Relaxed surfaces of Pt2Si (P-62m)

Miller indices refer to the conventional cell with roughly a = 6.4 Å, c = 3.6 Å. A slab's termination, or an adsorbate's site, needn't be the most stable one. Unless it was free, the lattice is the bulk crystal's, which may come from another functional.

A (10-11) slab (24 Pt and 12 Si atoms), relaxed in r2SCAN with the first 14 atoms held:
36
Lattice="6.4717 0 0 3.2358 6.6687 0 0 0 26.0088" pbc="T T F"
Pt 5.578 0.657 10.986
Si 3.236 0.388 11.16
Pt 4.003 2.938 11.666
Si 6.472 2.938 11.666
Si 3.236 5.487 12.172
Pt 5.578 5.218 12.345
Pt 1.234 1.141 12.824
Pt 8.259 3.917 13.184
Pt 4.47 0.024 13.544
Pt 5.578 2.616 14.023
Si 3.236 2.347 14.197
Pt 4.003 4.896 14.703
Si 6.472 4.896 14.703
Si 6.472 0.777 15.209
Pt 4.986 6.489 7.369
Pt 7.537 2.565 7.578
Pt 8.835 5.106 7.935
Si 6.502 4.846 7.985
Si 3.2 2.991 8.47
Pt 3.963 0.685 8.648
Si 6.371 0.695 8.578
Pt 5.397 3.144 9.208
Pt 4.195 5.555 9.946
Pt 1.805 1.925 10.165
Pt 7.424 4.782 10.367
Pt 2.409 0.545 15.426
Pt 7.611 3.073 15.851
Pt 8.274 5.843 16.198
Pt 4.834 1.85 16.969
Pt 5.45 4.623 17.087
Pt 0.76 0.325 17.721
Si 3.229 4.646 17.702
Si 3.207 0.227 17.848
Si 6.643 2.778 18.167
Pt 2.483 2.511 18.287
Pt 7.581 4.977 18.736
